Relaxed structures: R-3m NaHoS2(10-14) on Pnma La2TiO5(010)

4 cells of NaHoS2(10-14) on 1 of La2TiO5(010), with [04-4-1] along [100]; the film is strained by +1.7% and −1.9% in the plane and +0.4% along its normal. The learned potential PET-MAD placed the film on the substrate, for up to three pairs of terminations. DFT then relaxed up to 6 Å on each side of the interface, with the rest of the substrate held and the rest of the film rigid, and the same atoms of each slab alone.

The interface (28 Ho, 40 La, 28 Na, 100 O, 56 S and 20 Ti atoms), relaxed in r2SCAN+rVV10:
272
Lattice="10.9959 0 0 0 11.378 0 0 0 51.2" pbc="T T F"
O 2.471 0.378 6.748
O 2.8 8.45 6.731
O 8.223 8.612 6.738
O 8.006 5.296 6.752
O 8.39 1.466 6.921
La 1.163 2.477 6.889
La 6.654 3.238 6.897
O 2.894 4.239 6.921
La 1.599 6.309 6.897
La 7.104 10.788 6.892
O 5.636 1.215 6.996
O 0.144 4.488 6.993
O 0.237 9.837 7.115
Ti 7.465 6.992 7.188
O 5.716 7.062 7.189
Ti 1.979 10.04 7.173
La 4.096 0.742 8.713
Ti 8.903 1.487 8.724
O 10.622 2.016 8.731
O 5.122 3.681 8.736
Ti 3.405 4.214 8.722
La 9.605 4.941 8.719
O 0.19 6.861 8.68
La 4.372 8.165 8.7
La 9.856 8.894 8.694
O 5.689 10.203 8.669
O 2.425 2.567 8.796
O 7.918 3.13 8.799
O 2.97 6.079 8.766
O 8.484 10.995 8.761
O 8.188 7.001 8.908
O 2.672 10.05 8.903
O 5.405 1.148 10.741
O 10.908 4.539 10.747
O 5.901 7.596 10.733
O 0.398 9.471 10.733
O 2.489 0.404 10.797
O 8.385 1.412 10.755
La 1.071 2.438 10.762
La 6.563 3.254 10.763
O 2.889 4.277 10.757
O 7.98 5.28 10.804
La 1.512 6.38 10.757
Ti 7.608 7.12 10.83
O 3.063 8.301 10.755
O 8.558 8.766 10.754
Ti 2.107 9.944 10.827
La 7.012 10.691 10.753
La 4.004 0.696 12.716
Ti 8.868 1.455 12.716
O 10.588 1.934 12.716
O 2.409 2.604 12.716
O 7.906 3.085 12.716
O 5.09 3.755 12.716
Ti 3.371 4.234 12.716
La 9.502 4.993 12.716
O 3.003 6.08 12.716
O 0.092 6.853 12.716
O 8.112 7.106 12.716
La 4.445 8.131 12.716
La 9.943 8.936 12.716
O 2.614 9.961 12.716
O 5.59 10.214 12.716
O 8.501 10.988 12.716
O 2.495 0.391 14.676
O 5.406 1.163 14.676
O 8.382 1.417 14.676
La 1.053 2.442 14.676
La 6.551 3.247 14.676
O 2.884 4.272 14.676
O 10.904 4.526 14.676
O 7.993 5.298 14.676
La 1.494 6.385 14.676
Ti 7.625 7.144 14.676
O 5.906 7.623 14.676
O 3.089 8.293 14.676
O 8.587 8.774 14.676
O 0.408 9.444 14.676
Ti 2.127 9.923 14.676
La 6.992 10.682 14.676
La 4.004 0.696 16.636
Ti 8.868 1.455 16.636
O 10.588 1.934 16.636
O 2.409 2.604 16.636
O 7.906 3.085 16.636
O 5.09 3.755 16.636
Ti 3.371 4.234 16.636
La 9.502 4.993 16.636
O 3.003 6.08 16.636
O 0.092 6.853 16.636
O 8.112 7.106 16.636
La 4.445 8.131 16.636
La 9.943 8.936 16.636
O 2.614 9.961 16.636
O 5.59 10.214 16.636
O 8.501 10.988 16.636
O 2.495 0.391 18.595
O 5.406 1.163 18.595
O 8.382 1.417 18.595
La 1.053 2.442 18.595
La 6.551 3.247 18.595
O 2.884 4.272 18.595
O 10.904 4.526 18.595
O 7.993 5.298 18.595
La 1.494 6.385 18.595
Ti 7.625 7.144 18.595
O 5.906 7.623 18.595
O 3.089 8.293 18.595
O 8.587 8.774 18.595
O 0.408 9.444 18.595
Ti 2.127 9.923 18.595
La 6.992 10.682 18.595
Ti 8.872 1.432 20.511
Ti 3.365 4.265 20.516
La 9.453 4.989 20.549
O 2.982 6.084 20.539
O 0.083 6.867 20.527
O 5.579 10.195 20.523
O 8.496 10.98 20.524
La 3.961 0.699 20.557
O 10.579 1.926 20.59
O 2.389 2.678 20.609
O 7.884 3.022 20.592
O 5.072 3.783 20.58
O 8.13 7.102 20.551
La 4.439 8.11 20.563
La 9.939 8.954 20.56
O 2.632 9.973 20.563
O 5.372 1.039 22.436
O 10.84 4.614 22.436
O 8.336 1.279 22.53
La 1.348 6.486 22.481
O 3.089 8.206 22.512
O 8.598 8.853 22.508
La 6.876 10.57 22.461
O 2.468 0.459 22.58
La 1.046 2.559 22.625
La 6.515 3.158 22.599
O 2.824 4.425 22.601
O 7.944 5.245 22.551
Ti 7.641 7.166 22.579
O 5.945 7.789 22.565
O 0.457 9.296 22.576
Ti 2.152 9.905 22.58
O 4.742 3.062 24.125
O 10.348 2.559 24.193
Ti 8.905 1.568 24.281
O 10.948 6.773 24.302
O 8.198 7.143 24.328
O 2.745 9.927 24.328
O 5.51 10.27 24.326
La 4.021 0.658 24.413
Ti 3.413 4.181 24.375
La 9.448 4.959 24.398
La 4.429 8.252 24.465
La 9.928 8.794 24.47
O 7.711 2.869 24.678
O 2.021 3.111 24.9
O 3.861 5.833 25.105
O 9.228 11.31 25.109
S 1.425 0.198 27.033
Na 6.954 2.974 26.966
Ho 1.497 2.894 27.085
S 4.183 2.973 27.225
S 6.946 5.933 27.156
Ho 9.706 0.105 27.258
Ho 4.254 5.659 27.302
S 9.754 2.885 27.368
S 1.494 5.657 27.45
S 4.313 8.498 27.444
S 9.691 8.735 27.372
Na 1.499 8.663 27.491
S 6.943 11.287 27.49
Ho 7.034 8.568 27.606
Na 9.715 5.921 27.719
Na 4.139 0.086 27.752
S 9.693 0.132 30.048
S 1.446 2.934 29.987
Na 1.478 0.056 30.114
Ho 9.763 2.846 30.149
Na 4.237 2.87 30.14
Na 6.985 5.632 30.137
S 4.206 5.795 30.078
Ho 7.013 0.062 30.186
Ho 1.52 5.627 30.153
Ho 4.23 8.492 30.241
S 6.958 8.628 30.175
S 7.047 2.753 30.272
S 9.795 5.594 30.332
S 1.559 8.426 30.282
Na 9.778 8.602 30.261
S 4.288 11.244 30.344
S 6.988 0.013 32.916
S 9.737 2.858 32.916
S 1.49 5.702 32.916
S 4.239 8.547 32.916
Na 1.533 2.783 33.005
Ho 7.032 2.781 33.005
Na 4.282 5.627 33.005
Ho 9.781 5.626 33.005
Ho 1.534 8.47 33.005
Na 7.031 8.472 33.005
Ho 4.283 11.315 33.005
Na 9.78 11.316 33.005
S 4.325 2.709 33.095
S 7.074 5.554 33.095
S 9.823 8.398 33.095
S 1.576 11.243 33.095
S 7.024 2.82 35.727
S 9.773 5.665 35.727
S 1.526 8.509 35.727
S 4.275 11.354 35.727
Ho 4.319 2.744 35.816
Na 9.816 2.745 35.816
Na 1.569 5.59 35.816
Ho 7.068 5.588 35.816
Na 4.318 8.434 35.816
Ho 9.817 8.433 35.816
Ho 1.57 11.277 35.816
Na 7.067 11.279 35.816
S 1.612 2.672 35.905
S 4.361 5.516 35.905
S 7.11 8.361 35.905
S 9.859 11.205 35.905
S 4.311 2.783 38.538
S 7.06 5.628 38.538
S 9.809 8.472 38.538
S 1.562 11.316 38.538
Ho 1.606 2.707 38.626
Na 7.103 2.708 38.626
Ho 4.355 5.551 38.626
Na 9.852 5.553 38.626
Na 1.605 8.397 38.626
Ho 7.104 8.396 38.626
Na 4.354 11.242 38.626
Ho 9.853 11.24 38.626
S 9.895 2.635 38.716
S 1.648 5.479 38.716
S 4.397 8.323 38.716
S 7.146 11.168 38.716
S 1.587 2.752 41.372
S 4.336 5.596 41.372
S 7.085 8.441 41.372
S 9.834 11.285 41.372
S 7.156 2.571 41.483
Ho 9.886 2.647 41.472
Na 4.36 2.669 41.477
S 9.905 5.416 41.483
Ho 1.639 5.491 41.472
Na 7.108 5.514 41.477
S 1.658 8.261 41.483
Ho 4.388 8.336 41.472
Na 9.857 8.358 41.477
S 4.407 11.105 41.483
Na 1.611 11.203 41.477
Ho 7.137 11.18 41.472
Ho 7.058 2.692 44.127
Ho 9.807 5.537 44.127
Ho 1.56 8.382 44.127
Ho 4.309 11.226 44.127
S 9.796 2.764 44.205
S 1.549 5.609 44.205
S 4.298 8.453 44.205
S 7.047 11.298 44.205
Na 1.646 2.601 44.283
Na 4.395 5.446 44.283
Na 7.144 8.29 44.283
Na 9.893 11.135 44.283
S 4.431 2.505 44.418
S 7.18 5.349 44.418
S 9.929 8.194 44.418
S 1.682 11.039 44.418

The strained slab of R-3m NaHoS2(10-14) alone (28 Ho, 28 Na and 56 S atoms), relaxed in r2SCAN+rVV10:
112
Lattice="10.9959 0 0 0 11.378 0 0 0 30.24" pbc="T T F"
S 1.399 0.194 6.552
S 4.148 3.038 6.553
S 6.897 5.883 6.553
S 9.646 8.727 6.552
Na 4.199 0.1 6.662
Na 6.948 2.945 6.66
Na 9.698 5.792 6.658
Na 1.45 8.634 6.655
S 9.797 2.76 6.758
S 1.551 5.604 6.758
S 4.3 8.449 6.758
S 7.048 11.293 6.758
Ho 1.528 2.842 6.852
Ho 4.277 5.686 6.852
Ho 7.026 8.531 6.852
Ho 9.775 11.375 6.852
Na 1.49 0.007 9.462
Ho 6.957 0.034 9.478
S 9.68 0.117 9.464
Na 4.239 2.852 9.462
Ho 9.706 2.879 9.477
S 1.433 2.962 9.464
Ho 1.459 5.723 9.477
Na 6.987 5.697 9.462
S 4.182 5.806 9.464
Na 9.736 8.541 9.462
Ho 4.208 8.568 9.477
S 6.931 8.65 9.464
S 7.02 2.761 9.579
S 9.769 5.605 9.578
S 1.522 8.45 9.578
S 4.271 11.294 9.579
S 6.95 0.046 12.218
S 9.699 2.89 12.218
S 1.452 5.735 12.218
S 4.201 8.579 12.218
Na 1.495 2.815 12.307
Ho 6.994 2.814 12.307
Na 4.244 5.66 12.307
Ho 9.743 5.658 12.307
Ho 1.496 8.503 12.307
Na 6.993 8.504 12.307
Ho 4.245 11.347 12.307
Na 9.742 11.349 12.307
S 4.287 2.742 12.396
S 7.036 5.586 12.396
S 9.785 8.431 12.396
S 1.538 11.275 12.396
S 4.237 0.008 15.029
S 6.986 2.853 15.029
S 9.735 5.697 15.029
S 1.488 8.542 15.029
Ho 4.281 2.776 15.117
Na 9.778 2.778 15.117
Na 1.531 5.622 15.117
Ho 7.03 5.621 15.117
Na 4.28 8.467 15.117
Ho 9.779 8.466 15.117
Ho 1.532 11.31 15.117
Na 7.029 11.312 15.117
S 1.574 2.704 15.207
S 4.323 5.549 15.207
S 7.072 8.393 15.207
S 9.821 11.238 15.207
S 4.273 2.816 17.839
S 7.022 5.66 17.839
S 9.771 8.505 17.839
S 1.524 11.349 17.839
Ho 1.568 2.739 17.928
Na 7.065 2.741 17.928
Ho 4.317 5.584 17.928
Na 9.814 5.585 17.928
Na 1.567 8.43 17.928
Ho 7.066 8.428 17.928
Na 4.316 11.274 17.928
Ho 9.815 11.273 17.928
S 9.857 2.667 18.017
S 1.61 5.511 18.017
S 4.359 8.356 18.017
S 7.108 11.2 18.017
S 1.549 2.784 20.674
S 4.298 5.629 20.674
S 7.047 8.473 20.674
S 9.796 11.318 20.674
S 7.118 2.604 20.785
Na 4.321 2.702 20.779
Ho 9.848 2.679 20.774
S 9.867 5.449 20.785
Ho 1.601 5.524 20.774
Na 7.07 5.546 20.779
S 1.62 8.293 20.785
Ho 4.35 8.368 20.774
Na 9.819 8.391 20.779
S 4.369 11.137 20.785
Na 1.572 11.235 20.779
Ho 7.099 11.213 20.774
Ho 7.019 2.725 23.428
Ho 9.768 5.569 23.428
Ho 1.522 8.414 23.428
Ho 4.27 11.258 23.428
S 9.758 2.797 23.507
S 1.511 5.641 23.507
S 4.26 8.486 23.507
S 7.009 11.33 23.507
Na 1.608 2.634 23.585
Na 4.357 5.478 23.585
Na 7.106 8.323 23.585
Na 9.855 11.167 23.585
S 4.393 2.538 23.719
S 7.142 5.382 23.719
S 9.891 8.226 23.719
S 1.644 11.071 23.719
